Relaxed structures from a DFT study of the intrinsic stacking fault on (111) in a random zinc-blende Ga0.5Al0.5P alloy

They can include metastable forms and reference structures, such as a clean host or a free molecule. Learned potentials proposed many of the starting structures, and made any amorphous part.

The alloy (36 Al, 36 Ga and 72 P atoms), relaxed in r2SCAN:
144
Lattice="11.5957 -6.6948 0 0 13.3896 0 0 -2.2316 18.9633" pbc="T T T"
Ga 9.663 -5.576 0.393
Al 3.868 -2.227 0.391
Ga 7.732 -2.232 0.393
Ga 1.932 1.12 0.387
Ga 5.797 1.114 0.392
Al 9.66 1.11 0.391
Ga 0 4.46 0.393
Ga 3.863 4.459 0.391
Al 7.734 4.461 0.391
Al 11.594 4.466 0.392
Al 1.932 7.804 0.391
Al 5.803 7.81 0.39
P 9.661 -5.577 2.758
P 3.868 -2.229 2.759
P 7.733 -2.231 2.759
P 11.593 -2.23 2.759
P 1.933 1.119 2.754
P 5.8 1.118 2.758
P 9.659 1.115 2.758
P 3.865 4.466 2.757
P 7.731 4.461 2.759
P 11.593 4.463 2.76
P 1.931 7.812 2.759
P 5.802 7.813 2.758
Ga 7.733 -4.461 3.546
Al 1.931 -1.112 3.545
Ga 5.805 -1.113 3.545
Ga 9.661 -1.113 3.546
Al -0.001 2.231 3.545
Al 3.866 2.234 3.544
Ga 1.929 5.579 3.544
Al 5.802 5.58 3.547
Ga 9.659 5.581 3.549
Al 3.868 8.927 3.548
Ga 7.731 2.229 3.55
Al 11.59 2.229 3.551
P 7.732 -4.466 5.913
P 1.931 -1.115 5.912
P 5.801 -1.116 5.913
P 9.663 -1.118 5.91
P 0.001 2.227 5.913
P 3.868 2.233 5.914
P 7.731 2.231 5.915
P 11.593 2.231 5.918
P 1.93 5.577 5.913
P 5.799 5.575 5.913
P 9.662 5.577 5.915
P 3.864 8.926 5.916
Ga 11.593 -6.7 6.705
Al 9.665 -3.35 6.702
Al 5.799 -3.35 6.702
Al 3.866 0.001 6.702
Ga 7.734 0.002 6.696
Ga 11.591 -0.002 6.7
Al 1.932 3.346 6.703
Ga 5.802 3.347 6.703
Ga 9.661 3.347 6.701
Al 3.866 6.692 6.703
Ga 7.731 6.691 6.7
Al 1.929 10.045 6.707
P 11.594 -6.694 9.069
P 5.798 -3.345 9.07
P 9.664 -3.345 9.069
P 3.866 -0.001 9.069
P 7.729 0.002 9.065
P 1.931 3.348 9.071
P 5.797 3.346 9.069
P 9.663 3.35 9.067
P 0.001 6.694 9.068
P 3.864 6.695 9.07
P 7.731 6.699 9.067
P 1.934 10.043 9.073
Al 9.663 -5.574 9.864
Ga 3.865 -2.229 9.868
Al 7.731 -2.229 9.866
Ga 1.933 1.113 9.861
Al 5.796 1.114 9.865
Al 9.663 1.115 9.86
Ga 0.001 4.465 9.867
Ga 3.865 4.463 9.861
Al 7.73 4.467 9.861
Al 1.932 7.809 9.867
Ga 5.797 7.813 9.862
Ga 0.001 11.16 9.86
P 9.664 -5.571 12.239
P 3.867 -2.231 12.242
P 7.732 -2.227 12.243
P 11.591 -2.232 12.241
P 1.936 1.11 12.236
P 5.801 1.111 12.241
P 9.658 1.114 12.24
P 3.87 4.462 12.237
P 7.733 4.464 12.238
P 11.592 4.464 12.237
P 1.927 7.807 12.241
P 5.798 7.816 12.238
Al 11.594 -6.692 13.031
Ga 5.803 -3.343 13.036
Ga 9.658 -3.342 13.042
Ga 3.869 -0.001 13.037
Ga 7.728 -0.003 13.046
Ga 11.587 -0.002 13.036
Al 1.934 3.344 13.026
Al 5.803 3.342 13.034
Ga 9.663 3.344 13.036
Al 3.866 6.696 13.03
Al 7.734 6.699 13.031
Al 1.929 10.042 13.029
P 11.594 -6.687 15.41
P 5.799 -3.35 15.41
P 9.657 -3.35 15.415
P 3.865 0.004 15.411
P 7.724 -0.006 15.417
P 1.935 3.344 15.404
P 5.804 3.344 15.411
P 9.66 3.351 15.41
P -0.001 6.691 15.41
P 3.874 6.694 15.409
P 7.733 6.695 15.41
P 1.93 10.046 15.407
Ga 9.66 -5.578 16.208
Al 3.867 -2.228 16.195
Ga 7.725 -2.238 16.203
Ga 1.933 1.117 16.204
Ga 5.795 1.114 16.206
Al 9.658 1.115 16.192
Al 0 4.456 16.195
Al 3.87 4.459 16.197
Ga 7.731 4.466 16.203
Al 11.593 4.472 16.197
Al 1.937 7.811 16.193
Ga 5.808 7.812 16.203
P 9.663 -5.578 18.572
P 3.865 -2.228 18.563
P 7.727 -2.235 18.567
P 11.594 -2.237 18.564
P 1.931 1.116 18.567
P 5.797 1.113 18.57
P 9.663 1.112 18.562
P 3.868 4.46 18.564
P 7.734 4.462 18.567
P 1.933 7.81 18.565
P 5.8 7.812 18.568
P -0.001 11.161 18.565

The alloy (36 Al, 36 Ga and 72 P atoms), relaxed in r2SCAN:
144
Lattice="11.5957 -6.6948 0 0 13.3896 0 1.9326 1.1158 18.9639" pbc="T T T"
Ga 7.732 -2.232 0.393
Ga 11.596 -2.233 0.393
Ga 1.932 1.12 0.387
Ga 5.797 1.114 0.392
Al 9.66 1.111 0.392
Ga 3.863 4.46 0.39
Al 7.735 4.461 0.392
Al 11.594 4.466 0.391
Al 1.932 7.804 0.391
Al 5.803 7.811 0.389
Ga 9.664 7.813 0.392
Al 3.867 11.163 0.391
P 7.732 -2.233 2.759
P 11.591 -2.232 2.758
P 1.932 1.117 2.754
P 5.8 1.116 2.758
P 9.658 1.113 2.759
P 3.865 4.463 2.756
P 7.73 4.459 2.76
P 11.592 4.462 2.759
P 1.93 7.81 2.758
P 5.801 7.811 2.758
P 9.66 7.811 2.757
P 3.867 11.159 2.758
Al 11.594 -4.465 3.545
Ga 5.804 -1.114 3.545
Ga 9.661 -1.114 3.546
Al 3.865 2.232 3.544
Ga 1.928 5.578 3.543
Al 5.801 5.579 3.547
Ga 9.659 5.58 3.549
Al 3.867 8.926 3.547
Ga 7.732 8.927 3.546
Al 1.93 12.275 3.544
Ga 7.73 2.228 3.551
Al 11.59 2.228 3.551
P 11.597 -4.466 5.913
P 5.803 -1.114 5.912
P 9.664 -1.117 5.911
P 3.869 2.235 5.913
P 7.732 2.234 5.916
P 11.593 2.232 5.918
P 1.931 5.579 5.912
P 5.8 5.578 5.913
P 9.663 5.579 5.915
P 3.864 8.928 5.915
P 7.734 8.926 5.913
P 1.932 12.276 5.912
Al 9.666 -3.35 6.702
Al 3.867 0.002 6.702
Ga 7.735 0.004 6.696
Ga 11.592 -0.001 6.699
Al 1.933 3.347 6.702
Ga 5.802 3.349 6.704
Ga 9.662 3.349 6.703
Al 3.866 6.694 6.703
Ga 7.731 6.693 6.7
Ga 11.594 6.691 6.705
Al 1.929 10.046 6.707
Al 5.8 10.041 6.7
P 9.664 -3.346 9.07
P 3.866 -0.001 9.069
P 7.729 0.002 9.066
P 11.596 -0.002 9.067
P 1.933 3.345 9.069
P 5.798 3.346 9.069
P 9.663 3.35 9.069
P 3.862 6.693 9.07
P 7.731 6.698 9.067
P 11.593 6.693 9.07
P 1.93 10.041 9.073
P 5.797 10.044 9.068
Al 7.731 -2.228 9.865
Ga 11.6 -2.23 9.864
Ga 1.93 1.112 9.861
Al 5.797 1.116 9.865
Al 9.664 1.115 9.86
Ga 3.866 4.461 9.863
Al 7.728 4.466 9.862
Ga 11.597 4.465 9.865
Al 1.93 7.809 9.868
Ga 5.795 7.81 9.858
Al 9.664 7.813 9.865
Ga 3.86 11.157 9.864
P 7.731 -2.223 12.241
P 11.598 -2.225 12.239
P 1.928 1.114 12.236
P 5.801 1.117 12.241
P 9.664 1.117 12.24
P 3.871 4.459 12.237
P 7.733 4.46 12.239
P 11.59 4.461 12.241
P 1.926 7.808 12.242
P 5.801 7.81 12.235
P 9.666 7.811 12.24
P 3.86 11.155 12.238
Al 9.666 -3.342 13.032
Al 3.863 0 13.029
Ga 7.736 0.008 13.044
Ga 11.589 0.002 13.044
Al 1.934 3.349 13.028
Ga 5.803 3.348 13.041
Ga 9.66 3.343 13.042
Al 3.866 6.692 13.028
Al 7.735 6.691 13.034
Ga 11.595 6.691 13.036
Ga 1.925 10.041 13.032
Al 5.799 10.044 13.03
P 9.668 -3.347 15.411
P 3.863 0.003 15.407
P 7.732 -0.001 15.415
P 11.589 -0.003 15.416
P 9.657 3.341 15.414
P 1.932 3.356 15.408
P 5.798 3.352 15.413
P 3.869 6.692 15.406
P 7.737 6.692 15.412
P 11.593 6.697 15.41
P 1.931 10.04 15.407
P 5.805 10.042 15.408
Ga 7.741 -2.231 16.203
Ga 11.594 -2.231 16.21
Al 1.93 1.124 16.196
Al 5.798 1.119 16.196
Ga 9.659 1.111 16.205
Ga 3.865 4.465 16.205
Ga 7.729 4.462 16.206
Al 11.591 4.462 16.192
Al 1.932 7.804 16.194
Al 5.803 7.807 16.197
Ga 9.664 7.814 16.203
Al 3.868 11.158 16.194
P 7.733 -2.229 18.567
P 11.596 -2.23 18.573
P 1.932 1.12 18.564
P 5.798 1.12 18.564
P 9.66 1.114 18.569
P 3.864 4.465 18.568
P 7.731 4.461 18.571
P 11.596 4.46 18.562
P 1.93 7.807 18.563
P 5.801 7.808 18.565
P 9.668 7.81 18.568
P 3.866 11.158 18.565

The alloy (36 Al, 36 Ga and 72 P atoms), relaxed in r2SCAN:
144
Lattice="11.5957 -6.6948 0 0 13.3896 0 -1.9326 1.1158 18.9632" pbc="T T T"
Ga 9.663 -5.576 0.393
Al 3.867 -2.226 0.391
Ga 7.731 -2.231 0.393
Ga 1.932 1.12 0.388
Ga 5.797 1.114 0.392
Al 9.659 1.111 0.391
Ga -0.001 4.461 0.393
Ga 3.863 4.46 0.391
Al 7.734 4.461 0.391
Al 1.932 7.805 0.391
Al 5.802 7.811 0.39
Al -0.003 11.161 0.392
P 9.662 -5.579 2.758
P 3.869 -2.231 2.759
P 7.734 -2.233 2.759
P 1.934 1.117 2.754
P 5.801 1.116 2.758
P 9.66 1.113 2.759
P -0.002 4.462 2.758
P 3.867 4.464 2.757
P 7.732 4.459 2.759
P 1.933 7.81 2.759
P 5.803 7.811 2.758
P -0.002 11.156 2.76
Ga 7.734 -4.462 3.546
Al 1.932 -1.114 3.545
Ga 5.806 -1.114 3.545
Ga 9.662 -1.114 3.546
Al 0 2.23 3.545
Al 3.867 2.232 3.544
Ga 1.929 5.577 3.544
Al 5.803 5.579 3.547
Ga 9.66 5.58 3.55
Al 3.869 8.926 3.548
Ga 7.732 2.228 3.55
Al -0.005 8.923 3.551
P 7.731 -4.464 5.913
P 1.93 -1.113 5.912
P 5.8 -1.115 5.912
P 9.662 -1.117 5.91
P 0 2.229 5.914
P 3.867 2.235 5.914
P 7.73 2.234 5.915
P 1.929 5.579 5.913
P 5.798 5.577 5.913
P 9.661 5.579 5.915
P -0.004 8.927 5.918
P 3.863 8.927 5.916
Al 5.798 -3.349 6.701
Al 9.665 -3.349 6.702
Al 3.865 0.003 6.703
Ga 7.733 0.003 6.695
Al 1.932 3.347 6.703
Ga 5.801 3.348 6.704
Ga 9.66 3.348 6.702
Ga -0.006 6.694 6.7
Al 3.865 6.693 6.704
Ga 7.73 6.693 6.7
Al 1.928 10.046 6.706
Ga -0.003 13.386 6.705
P 5.798 -3.348 9.07
P 9.665 -3.346 9.069
P 0.001 0.001 9.07
P 3.866 0 9.07
P 7.729 0.001 9.064
P 1.935 3.346 9.071
P 5.798 3.346 9.07
P 9.663 3.35 9.068
P 0.001 6.693 9.067
P 3.865 6.691 9.071
P 7.732 6.697 9.067
P 1.933 10.041 9.072
Al 9.663 -5.577 9.864
Ga 3.864 -2.23 9.866
Al 7.731 -2.228 9.865
Ga 1.935 1.115 9.865
Al 5.797 1.115 9.865
Al 9.662 1.115 9.86
Ga 0.006 4.461 9.864
Ga 3.866 4.459 9.866
Al 7.728 4.466 9.862
Al 1.934 7.808 9.866
Ga 5.798 7.808 9.861
Ga 0.001 11.16 9.86
P 3.865 -2.226 12.24
P 7.733 -2.222 12.24
P 1.935 1.115 12.239
P 5.799 1.118 12.242
P 9.657 1.116 12.238
P 0.004 4.46 12.238
P 3.869 4.457 12.24
P 7.725 4.462 12.241
P 1.934 7.809 12.24
P 5.801 7.81 12.238
P 9.658 7.811 12.239
P -0.005 11.157 12.237
Al 5.802 -3.343 13.028
Al 9.663 -3.344 13.033
Ga 3.869 0.005 13.037
Ga 7.725 0.006 13.046
Ga 1.938 3.346 13.033
Ga 5.795 3.343 13.043
Ga 9.657 3.348 13.033
Al -0.001 6.692 13.032
Al 3.871 6.689 13.032
Ga 7.727 6.691 13.039
Al 1.932 10.044 13.03
Al -0.003 13.39 13.03
P 5.8 -3.348 15.408
P 9.662 -3.338 15.411
P -0.001 0.004 15.408
P 3.866 -0.002 15.41
P 7.724 -0.002 15.417
P 5.791 3.341 15.414
P 9.663 3.345 15.407
P 1.933 3.352 15.409
P 0.002 6.691 15.408
P 3.872 6.69 15.41
P 7.727 6.699 15.411
P 1.94 10.043 15.409
Al 9.66 -5.57 16.196
Ga 3.875 -2.23 16.202
Ga 7.726 -2.231 16.208
Al 1.934 1.12 16.195
Ga 5.792 1.11 16.203
Al 9.662 1.11 16.195
Ga 0.001 4.464 16.205
Ga 3.863 4.461 16.205
Al 7.726 4.462 16.191
Al 1.938 7.806 16.196
Ga 5.798 7.813 16.204
Al 0.003 11.159 16.195
P 9.662 -5.575 18.564
P 3.867 -2.229 18.567
P 7.73 -2.23 18.571
P 1.932 1.121 18.563
P 5.793 1.113 18.567
P 9.66 1.112 18.564
P -0.001 4.464 18.568
P 3.864 4.462 18.57
P 7.73 4.46 18.561
P 1.935 7.808 18.564
P 5.801 7.811 18.568
P 0 11.158 18.566

The alloy (36 Al, 36 Ga and 72 P atoms), relaxed in r2SCAN:
144
Lattice="11.5957 -6.6948 0 0 13.3896 0 1.9326 1.1158 18.9629" pbc="T T T"
Ga 7.732 -2.231 0.398
Ga 11.595 -2.236 0.399
Ga 1.933 1.121 0.396
Ga 5.797 1.115 0.397
Al 9.66 1.11 0.39
Ga 3.862 4.457 0.396
Al 7.734 4.461 0.39
Al 11.594 4.468 0.389
Al 1.932 7.803 0.389
Al 5.804 7.811 0.388
Ga 9.664 7.814 0.398
Al 3.87 11.165 0.389
P 7.733 -2.232 2.762
P 11.593 -2.231 2.763
P 1.934 1.118 2.761
P 5.801 1.117 2.761
P 9.66 1.114 2.759
P 3.866 4.464 2.761
P 7.732 4.46 2.759
P 11.594 4.462 2.758
P 1.932 7.811 2.758
P 5.803 7.812 2.758
P 9.662 7.811 2.762
P 3.869 11.16 2.758
Al 11.595 -4.465 3.549
Ga 5.804 -1.114 3.547
Ga 9.661 -1.113 3.548
Al 3.867 2.233 3.548
Ga 1.929 5.58 3.547
Al 5.803 5.58 3.548
Al 3.869 8.926 3.548
Ga 7.733 8.927 3.549
Al 1.931 12.275 3.546
Ga 7.732 2.229 3.551
Al 11.591 2.229 3.551
Ga 9.661 5.579 3.551
P 11.595 -4.467 5.917
P 5.8 -1.116 5.915
P 9.661 -1.118 5.913
P 3.867 2.234 5.917
P 7.73 2.233 5.916
P 11.592 2.231 5.917
P 1.929 5.578 5.915
P 5.798 5.576 5.915
P 9.662 5.577 5.916
P 3.862 8.926 5.917
P 7.731 8.924 5.915
P 1.931 12.275 5.914
Al 9.664 -3.35 6.705
Al 3.865 0.002 6.704
Ga 7.733 0.003 6.697
Ga 11.59 0 6.701
Al 1.931 3.347 6.705
Ga 5.802 3.348 6.706
Ga 9.661 3.347 6.702
Al 3.865 6.693 6.706
Ga 7.731 6.691 6.701
Ga 11.592 6.689 6.708
Al 1.928 10.045 6.708
Al 5.798 10.04 6.703
P 9.665 -3.346 9.073
P 3.866 0 9.072
P 7.729 0.003 9.067
P 11.598 -0.001 9.068
P 1.934 3.349 9.073
P 5.798 3.348 9.072
P 9.665 3.35 9.068
P 3.865 6.694 9.073
P 7.732 6.698 9.068
P 11.597 6.695 9.072
P 1.933 10.043 9.075
P 5.799 10.044 9.071
Al 7.732 -2.227 9.862
Ga 11.599 -2.23 9.861
Ga 1.934 1.116 9.859
Al 5.796 1.117 9.86
Al 9.664 1.115 9.854
Ga 3.865 4.462 9.861
Al 7.732 4.466 9.857
Ga 11.597 4.465 9.859
Al 1.932 7.811 9.863
Ga 5.798 7.81 9.856
Al 9.664 7.811 9.86
Ga 3.865 11.159 9.862
P 7.732 -2.228 12.229
P 11.591 -2.23 12.227
P 1.931 1.118 12.225
P 5.801 1.118 12.228
P 9.66 1.115 12.224
P 3.865 4.462 12.226
P 7.731 4.459 12.225
P 11.593 4.463 12.226
P 1.928 7.81 12.229
P 5.799 7.807 12.225
P 9.663 7.807 12.227
P 3.867 11.159 12.226
Al 11.592 -4.461 13.02
Ga 5.801 -1.112 13.021
Ga 9.662 -1.111 13.025
Ga 3.867 2.232 13.018
Ga 7.734 2.231 13.025
Ga 11.586 2.231 13.02
Al 1.928 5.575 13.022
Al 5.8 5.573 13.022
Ga 9.66 5.574 13.022
Al 3.866 8.926 13.018
Al 7.732 8.928 13.022
Al 1.934 12.276 13.016
P 11.59 -4.459 15.397
P 5.804 -1.115 15.396
P 9.666 -1.114 15.399
P 3.865 2.234 15.395
P 7.737 2.234 15.397
P 11.591 2.227 15.394
P 1.93 5.57 15.399
P 5.797 5.574 15.399
P 9.657 5.582 15.397
P 3.866 8.923 15.395
P 7.732 8.928 15.398
P 1.932 12.277 15.393
Ga 7.739 -2.229 16.192
Ga 11.592 -2.232 16.202
Al 1.929 1.124 16.189
Al 5.802 1.121 16.186
Ga 9.66 1.113 16.194
Ga 3.865 4.461 16.198
Ga 7.73 4.461 16.196
Al 11.591 4.462 16.183
Al 1.929 7.803 16.187
Al 5.801 7.807 16.193
Ga 9.663 7.813 16.194
Al 3.868 11.158 16.187
P 7.735 -2.228 18.566
P 11.595 -2.231 18.575
P 1.934 1.124 18.567
P 5.797 1.124 18.564
P 9.658 1.113 18.567
P 3.863 4.463 18.571
P 7.729 4.461 18.571
P 11.596 4.459 18.561
P 1.929 7.803 18.565
P 5.801 7.805 18.568
P 9.669 7.811 18.567
P 3.868 11.158 18.566

The alloy (36 Al, 36 Ga and 72 P atoms), relaxed in r2SCAN:
144
Lattice="11.5957 -6.6948 0 0 13.3896 0 -1.9326 1.1158 18.9631" pbc="T T T"
Ga 9.664 -5.575 0.398
Al 3.869 -2.225 0.389
Ga 7.733 -2.23 0.398
Ga 1.932 1.121 0.395
Ga 5.797 1.115 0.398
Al 9.659 1.11 0.389
Ga -0.002 4.459 0.4
Ga 3.861 4.458 0.396
Al 7.734 4.461 0.39
Al 1.932 7.803 0.389
Al 5.802 7.811 0.389
Al -0.002 11.162 0.389
P 9.661 -5.578 2.761
P 3.867 -2.23 2.758
P 7.733 -2.231 2.762
P 1.932 1.118 2.76
P 5.8 1.117 2.762
P 9.659 1.114 2.758
P -0.004 4.464 2.764
P 3.865 4.465 2.761
P 7.731 4.46 2.759
P 1.931 7.811 2.758
P 5.801 7.812 2.758
P -0.003 11.157 2.759
Ga 7.732 -4.462 3.548
Al 1.931 -1.115 3.546
Ga 5.804 -1.114 3.547
Ga 9.661 -1.112 3.549
Al -0.001 2.23 3.549
Al 3.866 2.233 3.548
Ga 1.929 5.579 3.547
Al 5.802 5.58 3.548
Al 3.868 8.926 3.549
Ga 7.732 2.229 3.552
Ga 9.66 5.58 3.55
Al -0.006 8.923 3.55
P 7.733 -4.466 5.915
P 1.932 -1.115 5.914
P 5.802 -1.116 5.914
P 9.663 -1.118 5.913
P 0.002 2.228 5.918
P 3.869 2.234 5.917
P 7.732 2.232 5.916
P 1.931 5.578 5.915
P 5.8 5.576 5.915
P 9.664 5.577 5.915
P -0.001 8.926 5.917
P 3.865 8.926 5.917
Al 5.8 -3.35 6.703
Al 9.666 -3.35 6.705
Al 3.866 0.001 6.704
Ga 7.734 0.003 6.697
Al 1.933 3.347 6.705
Ga 5.803 3.347 6.706
Ga 9.663 3.347 6.701
Ga -0.004 6.694 6.701
Al 3.867 6.693 6.706
Ga 7.732 6.691 6.701
Al 1.93 10.045 6.709
Ga -0.002 13.384 6.708
P 5.797 -3.346 9.071
P 9.663 -3.345 9.073
P -0.001 0 9.073
P 3.864 0 9.071
P 7.727 0.003 9.067
P 1.931 3.348 9.073
P 5.796 3.347 9.072
P 9.663 3.35 9.068
P 0.001 6.694 9.069
P 3.863 6.693 9.074
P 7.73 6.698 9.068
P 1.932 10.043 9.075
Al 9.663 -5.577 9.86
Ga 3.864 -2.23 9.862
Al 7.73 -2.227 9.862
Ga 1.933 1.116 9.859
Al 5.794 1.116 9.86
Al 9.663 1.115 9.854
Ga 0.001 4.465 9.861
Ga 3.864 4.461 9.861
Al 7.73 4.466 9.856
Al 1.931 7.811 9.864
Ga 5.796 7.81 9.855
Ga 0 11.16 9.858
P 3.869 -2.231 12.227
P 7.731 -2.227 12.229
P 1.934 1.117 12.225
P 5.8 1.115 12.228
P 9.661 1.114 12.224
P -0.004 4.465 12.227
P 3.866 4.461 12.226
P 7.731 4.459 12.225
P 1.931 7.81 12.23
P 5.799 7.808 12.224
P 9.663 7.809 12.227
P 0.001 11.158 12.224
Al 7.728 -4.461 13.023
Al 1.938 -1.114 13.019
Ga 5.8 -1.112 13.025
Ga 9.662 -1.114 13.024
Al 0 2.234 13.02
Ga 3.87 2.23 13.02
Ga 7.73 2.228 13.023
Al 1.93 5.575 13.022
Al 5.798 5.577 13.021
Ga 9.663 5.573 13.018
Ga -0.006 8.927 13.018
Al 3.869 8.928 13.02
P 7.725 -4.46 15.399
P 1.941 -1.115 15.395
P 5.801 -1.114 15.399
P 9.662 -1.121 15.398
P 0.001 2.236 15.397
P 3.87 2.233 15.396
P 7.726 2.227 15.395
P 1.932 5.573 15.399
P 5.791 5.584 15.397
P 9.663 5.581 15.394
P -0.001 8.924 15.394
P 3.869 8.929 15.397
Al 9.661 -5.572 16.188
Ga 3.876 -2.23 16.196
Ga 7.729 -2.231 16.197
Al 1.937 1.121 16.19
Ga 5.794 1.113 16.192
Al 9.66 1.111 16.186
Ga -0.002 4.464 16.199
Ga 3.863 4.46 16.198
Al 7.725 4.463 16.183
Al 1.936 7.808 16.188
Ga 5.797 7.814 16.199
Al 0.003 11.158 16.185
P 9.663 -5.572 18.566
P 3.87 -2.228 18.569
P 7.73 -2.23 18.572
P 1.932 1.124 18.566
P 5.792 1.113 18.566
P 9.66 1.108 18.564
P -0.004 4.464 18.572
P 3.863 4.461 18.572
P 7.731 4.459 18.561
P 1.935 7.805 18.565
P 5.803 7.812 18.57
P 0.002 11.157 18.565

The alloy (36 Al, 36 Ga and 72 P atoms), relaxed in r2SCAN:
144
Lattice="11.5957 -6.6948 0 0 13.3896 0 0 -2.2316 18.9629" pbc="T T T"
Ga 9.664 -5.576 0.399
Al 3.868 -2.225 0.39
Ga 7.733 -2.231 0.398
Ga 11.594 -2.236 0.4
Ga 1.933 1.121 0.395
Ga 5.797 1.116 0.397
Al 9.659 1.11 0.391
Ga 3.863 4.457 0.397
Al 7.734 4.461 0.388
Al 11.594 4.467 0.389
Al 1.932 7.803 0.388
Al 5.803 7.809 0.389
P 9.661 -5.579 2.762
P 3.867 -2.231 2.759
P 7.733 -2.233 2.762
P 11.592 -2.233 2.763
P 1.933 1.117 2.76
P 5.801 1.117 2.761
P 9.659 1.114 2.759
P 3.866 4.464 2.762
P 7.731 4.459 2.758
P 11.593 4.462 2.758
P 1.932 7.81 2.757
P 5.802 7.811 2.758
Ga 7.732 -4.463 3.548
Al 1.931 -1.115 3.546
Ga 5.804 -1.114 3.546
Ga 9.661 -1.113 3.549
Al -0.001 2.23 3.55
Al 3.866 2.232 3.548
Ga 1.929 5.579 3.546
Al 5.803 5.579 3.548
Al 3.868 8.925 3.548
Ga 7.732 2.229 3.552
Al 11.591 2.228 3.55
Ga 9.66 5.579 3.55
P 7.732 -4.464 5.915
P 1.931 -1.113 5.914
P 5.801 -1.114 5.914
P 9.662 -1.116 5.913
P 0 2.23 5.918
P 3.868 2.236 5.917
P 7.731 2.235 5.916
P 11.593 2.233 5.917
P 1.93 5.581 5.915
P 5.799 5.578 5.915
P 9.663 5.579 5.916
P 3.863 8.928 5.917
Ga 11.593 -6.699 6.708
Al 5.799 -3.348 6.702
Al 9.665 -3.349 6.705
Al 3.866 0.003 6.704
Ga 7.733 0.005 6.697
Ga 11.591 0.001 6.701
Al 1.932 3.349 6.705
Ga 5.803 3.349 6.706
Ga 9.662 3.348 6.701
Al 3.866 6.694 6.706
Ga 7.731 6.692 6.701
Al 1.929 10.046 6.709
P 5.797 -3.348 9.071
P 9.664 -3.347 9.073
P 0 -0.001 9.073
P 3.865 -0.002 9.072
P 7.728 0.001 9.067
P 1.933 3.347 9.072
P 5.797 3.346 9.073
P 9.665 3.348 9.068
P 0.001 6.692 9.069
P 3.864 6.692 9.074
P 7.731 6.696 9.068
P 1.932 10.042 9.075
Al 9.663 -5.579 9.86
Ga 3.864 -2.231 9.863
Al 7.73 -2.229 9.861
Ga 1.934 1.115 9.858
Al 5.795 1.115 9.86
Al 9.664 1.114 9.854
Ga 0.002 4.463 9.861
Ga 3.865 4.46 9.862
Al 7.731 4.464 9.857
Al 1.932 7.81 9.863
Ga 5.797 7.809 9.856
Ga 0 11.159 9.859
P 9.663 -5.581 12.227
P 3.868 -2.229 12.228
P 7.73 -2.228 12.228
P 11.591 -2.23 12.227
P 1.932 1.118 12.224
P 5.8 1.118 12.228
P 9.659 1.117 12.224
P 3.867 4.461 12.227
P 7.732 4.46 12.225
P 11.595 4.466 12.225
P 1.93 7.813 12.228
P 5.799 7.809 12.224
Al 7.731 -4.462 13.022
Al 11.594 -4.465 13.021
Al 1.935 -1.112 13.019
Ga 5.801 -1.11 13.023
Ga 9.659 -1.112 13.021
Ga 3.867 2.227 13.02
Ga 7.729 2.232 13.025
Ga 11.588 2.234 13.017
Al 1.93 5.578 13.019
Al 5.802 5.577 13.021
Ga 9.661 5.575 13.023
Al 3.868 8.928 13.019
P 7.733 -4.463 15.4
P 11.594 -4.47 15.398
P 1.935 -1.111 15.396
P 5.803 -1.113 15.398
P 9.659 -1.12 15.395
P 3.865 2.228 15.397
P 7.725 2.236 15.397
P 11.594 2.235 15.393
P 1.931 5.574 15.395
P 5.801 5.582 15.397
P 9.659 5.581 15.398
P 3.874 8.928 15.396
Ga 9.66 -5.581 16.199
Al 3.869 -2.227 16.19
Ga 7.727 -2.234 16.194
Al 11.592 -2.239 16.189
Ga 1.934 1.117 16.198
Ga 5.796 1.115 16.193
Al 9.659 1.115 16.182
Al 3.869 4.46 16.19
Ga 7.731 4.467 16.193
Al 1.936 7.811 16.185
Ga 5.808 7.812 16.199
Al -0.001 11.165 16.188
P 9.663 -5.58 18.573
P 3.865 -2.224 18.566
P 7.725 -2.234 18.568
P 11.592 -2.24 18.566
P 1.931 1.116 18.571
P 5.795 1.114 18.569
P 9.663 1.112 18.56
P 3.869 4.457 18.566
P 7.736 4.464 18.566
P 1.934 7.81 18.565
P 5.802 7.813 18.571
P 0 11.165 18.566
